Relaxed crystal structures

Nb2IrB3 (P-3m1), relaxed in r2SCAN:
{"group": "P-3m1", "cell": {"a": 3.043, "c": 16.412}, "sites": [["Nb", "2c", 0, 0, 0.1025], ["Nb", "2c", 0, 0, 0.3043], ["B", "2d", "1/3", "2/3", 0.001], ["B", "2d", "1/3", "2/3", 0.2052], ["B", "2d", "1/3", "2/3", 0.7942], ["Ir", "2d", "1/3", "2/3", 0.4301]]}

Nb4Ir3B6 (P-6m2), no spin, relaxed in r2SCAN:
{"group": "P-6m2", "cell": {"a": 3.008, "c": 18.649}, "sites": [["Nb", "2g", 0, 0, 0.0911], ["Nb", "2g", 0, 0, 0.2702], ["B", "1c", "1/3", "2/3", 0], ["B", "1e", "2/3", "1/3", 0], ["B", "2h", "1/3", "2/3", 0.1828], ["B", "2i", "2/3", "1/3", 0.1825], ["Ir", "2h", "1/3", "2/3", 0.3859], ["Ir", "1f", "2/3", "1/3", 0.5]]}

Nb2RePtB5 (P-3m1), relaxed in r2SCAN:
{"group": "P-3m1", "cell": {"a": 3.071, "c": 22.552}, "sites": [["Nb", "2c", 0, 0, 0.0748], ["Nb", "2c", 0, 0, 0.2236], ["Re", "2c", 0, 0, 0.3588], ["B", "2d", "1/3", "2/3", 0], ["B", "2d", "1/3", "2/3", 0.1489], ["B", "2d", "1/3", "2/3", 0.851], ["B", "2d", "1/3", "2/3", 0.2981], ["B", "2d", "1/3", "2/3", 0.7039], ["Pt", "2d", "1/3", "2/3", 0.452]]}

Nb3Pt2B7 (P-3m1), relaxed in r2SCAN:
{"group": "P-3m1", "cell": {"a": 3.112, "c": 28.919}, "sites": [["Nb", "2c", 0, 0, 0.0576], ["Nb", "2c", 0, 0, 0.1722], ["Nb", "2c", 0, 0, 0.2865], ["B", "2d", "1/3", "2/3", 0.0001], ["B", "2d", "1/3", "2/3", 0.1148], ["B", "2d", "1/3", "2/3", 0.8851], ["B", "2d", "1/3", "2/3", 0.2291], ["B", "2d", "1/3", "2/3", 0.7704], ["B", "2d", "1/3", "2/3", 0.3426], ["B", "2d", "1/3", "2/3", 0.6575], ["Pt", "2c", 0, 0, 0.3928], ["Pt", "2d", "1/3", "2/3", 0.4648]]}

Nb4V6Pt5B18 (P-3m1), relaxed in r2SCAN:
{"group": "P-3m1", "cell": {"a": 3.003, "c": 41.036}, "sites": [["V", "2c", 0, 0, 0.0364], ["Nb", "2c", 0, 0, 0.1147], ["V", "2c", 0, 0, 0.1929], ["V", "2c", 0, 0, 0.2659], ["Nb", "2c", 0, 0, 0.3426], ["B", "2d", "1/3", "2/3", 0], ["B", "2d", "1/3", "2/3", 0.0731], ["B", "2d", "1/3", "2/3", 0.9269], ["B", "2d", "1/3", "2/3", 0.1562], ["B", "2d", "1/3", "2/3", 0.8437], ["B", "2d", "1/3", "2/3", 0.2297], ["B", "2d", "1/3", "2/3", 0.7705], ["B", "2d", "1/3", "2/3", 0.3029], ["B", "2d", "1/3", "2/3", 0.6973], ["Pt", "2d", "1/3", "2/3", 0.3946], ["Pt", "2d", "1/3", "2/3", 0.5506], ["Pt", "1b", 0, 0, 0.5]]}

Ti5Nb4Pt6B18 (R-3m), relaxed in r2SCAN:
{"group": "R-3m", "cell": {"a": 3.041, "c": 126.765}, "sites": [["Ti", "3a", 0, 0, 0], ["Nb", "6c", 0, 0, 0.0259], ["Ti", "6c", 0, 0, 0.0517], ["Ti", "6c", 0, 0, 0.0772], ["Nb", "6c", 0, 0, 0.1026], ["B", "6c", 0, 0, 0.3458], ["B", "6c", 0, 0, 0.6792], ["B", "6c", 0, 0, 0.3727], ["B", "6c", 0, 0, 0.706], ["B", "6c", 0, 0, 0.3979], ["B", "6c", 0, 0, 0.7311], ["B", "6c", 0, 0, 0.4231], ["B", "6c", 0, 0, 0.7563], ["B", "6c", 0, 0, 0.1315], ["Pt", "6c", 0, 0, 0.4534], ["Pt", "6c", 0, 0, 0.4745], ["Pt", "6c", 0, 0, 0.1586]]}

Ti4Nb3Pt5B15 (P3m1), relaxed in r2SCAN:
{"group": "P3m1", "cell": {"a": 3.054, "c": 34.246}, "sites": [["Nb", "1a", 0, 0, 0], ["Nb", "1a", 0, 0, 0.2832], ["Nb", "1a", 0, 0, 0.7171], ["Ti", "1a", 0, 0, 0.0951], ["Ti", "1a", 0, 0, 0.1894], ["Ti", "1a", 0, 0, 0.8105], ["Ti", "1a", 0, 0, 0.9048], ["B", "1b", "1/3", "2/3", 0.0495], ["B", "1c", "2/3", "1/3", 0.0494], ["B", "1b", "1/3", "2/3", 0.1426], ["B", "1c", "2/3", "1/3", 0.1424], ["B", "1b", "1/3", "2/3", 0.2358], ["B", "1c", "2/3", "1/3", 0.2354], ["B", "1b", "1/3", "2/3", 0.7646], ["B", "1c", "2/3", "1/3", 0.7642], ["B", "1b", "1/3", "2/3", 0.8576], ["B", "1c", "2/3", "1/3", 0.8574], ["B", "1b", "1/3", "2/3", 0.9505], ["B", "1c", "2/3", "1/3", 0.9505], ["B", "1a", 0, 0, 0.3899], ["B", "1a", 0, 0, 0.527], ["B", "1a", 0, 0, 0.6137], ["Pt", "1b", "1/3", "2/3", 0.3476], ["Pt", "1b", "1/3", "2/3", 0.4257], ["Pt", "1c", "2/3", "1/3", 0.4945], ["Pt", "1c", "2/3", "1/3", 0.5729], ["Pt", "1c", "2/3", "1/3", 0.6508]]}

TiNbIr2B5 (P-3m1), relaxed in r2SCAN:
{"group": "P-3m1", "cell": {"a": 2.995, "c": 23.597}, "sites": [["Ti", "2c", 0, 0, 0.0686], ["Nb", "2c", 0, 0, 0.2072], ["B", "2d", "1/3", "2/3", 0.0003], ["B", "2d", "1/3", "2/3", 0.1369], ["B", "2d", "1/3", "2/3", 0.8636], ["B", "2d", "1/3", "2/3", 0.6378], ["B", "2d", "1/3", "2/3", 0.398], ["Ir", "2d", "1/3", "2/3", 0.3052], ["Ir", "2d", "1/3", "2/3", 0.5487]]}

TiNbIrPtB5 (P-3m1), no spin, relaxed in r2SCAN:
{"group": "P-3m1", "cell": {"a": 3.026, "c": 23.524}, "sites": [["Ti", "2c", 0, 0, 0.0686], ["Nb", "2c", 0, 0, 0.2063], ["B", "2d", "1/3", "2/3", 0.0003], ["B", "2d", "1/3", "2/3", 0.1367], ["B", "2d", "1/3", "2/3", 0.8639], ["B", "2d", "1/3", "2/3", 0.6407], ["B", "2d", "1/3", "2/3", 0.3984], ["Ir", "2d", "1/3", "2/3", 0.3059], ["Pt", "2d", "1/3", "2/3", 0.5498]]}

Ti5Nb4Pt6B18 (P-3m1), relaxed in r2SCAN:
{"group": "P-3m1", "cell": {"a": 3.05, "c": 42.08}, "sites": [["Ti", "1a", 0, 0, 0], ["Nb", "2c", 0, 0, 0.0778], ["Ti", "2c", 0, 0, 0.1554], ["Ti", "2c", 0, 0, 0.2321], ["Nb", "2c", 0, 0, 0.3083], ["B", "2d", "1/3", "2/3", 0.0376], ["B", "2d", "1/3", "2/3", 0.9623], ["B", "2d", "1/3", "2/3", 0.1182], ["B", "2d", "1/3", "2/3", 0.8819], ["B", "2d", "1/3", "2/3", 0.194], ["B", "2d", "1/3", "2/3", 0.8062], ["B", "2d", "1/3", "2/3", 0.27], ["B", "2d", "1/3", "2/3", 0.7304], ["B", "2d", "1/3", "2/3", 0.6047], ["Pt", "2d", "1/3", "2/3", 0.3624], ["Pt", "2c", 0, 0, 0.4221], ["Pt", "2d", "1/3", "2/3", 0.4751]]}

Nb2WC3 (P-62m), relaxed in r2SCAN:
{"group": "P-62m", "cell": {"a": 5.21, "c": 2.854}, "sites": [["W", "1a", 0, 0, 0], ["Nb", "2c", "1/3", "2/3", 0], ["C", "3g", 0.3209, 0, 0.5]]}

NbC (P-6m2), no spin, relaxed in r2SCAN:
{"group": "P-6m2", "cell": {"a": 3.058, "c": 2.864}, "sites": [["Nb", "1a", 0, 0, 0], ["C", "1d", "1/3", "2/3", 0.5]]}

Ti5Nb4Pt6B18 (P-6m2), relaxed in r2SCAN:
{"group": "P-6m2", "cell": {"a": 3.062, "c": 42.247}, "sites": [["Ti", "1a", 0, 0, 0], ["Ti", "2g", 0, 0, 0.0761], ["Ti", "2g", 0, 0, 0.4617], ["Nb", "2g", 0, 0, 0.1517], ["Nb", "2g", 0, 0, 0.3863], ["B", "2h", "1/3", "2/3", 0.038], ["B", "2i", "2/3", "1/3", 0.0379], ["B", "2h", "1/3", "2/3", 0.1135], ["B", "2i", "2/3", "1/3", 0.1133], ["B", "2h", "1/3", "2/3", 0.4244], ["B", "2i", "2/3", "1/3", 0.4247], ["B", "1d", "1/3", "2/3", 0.5], ["B", "1f", "2/3", "1/3", 0.5], ["B", "2g", 0, 0, 0.2347], ["B", "2g", 0, 0, 0.3034], ["Pt", "2h", "1/3", "2/3", 0.2058], ["Pt", "2h", "1/3", "2/3", 0.269], ["Pt", "2h", "1/3", "2/3", 0.3323]]}

Ti5Nb4Pt6B18 (P-3m1), relaxed in r2SCAN:
{"group": "P-3m1", "cell": {"a": 3.028, "c": 42.645}, "sites": [["Ti", "1a", 0, 0, 0], ["Nb", "2c", 0, 0, 0.0771], ["Ti", "2c", 0, 0, 0.1542], ["Ti", "2c", 0, 0, 0.2299], ["Nb", "2c", 0, 0, 0.3061], ["B", "2d", "1/3", "2/3", 0.0373], ["B", "2d", "1/3", "2/3", 0.9627], ["B", "2d", "1/3", "2/3", 0.1173], ["B", "2d", "1/3", "2/3", 0.8828], ["B", "2d", "1/3", "2/3", 0.1923], ["B", "2d", "1/3", "2/3", 0.8079], ["B", "2d", "1/3", "2/3", 0.2674], ["B", "2d", "1/3", "2/3", 0.7327], ["B", "2d", "1/3", "2/3", 0.4413], ["Pt", "2d", "1/3", "2/3", 0.3556], ["Pt", "2d", "1/3", "2/3", 0.5903], ["Pt", "2d", "1/3", "2/3", 0.5273]]}
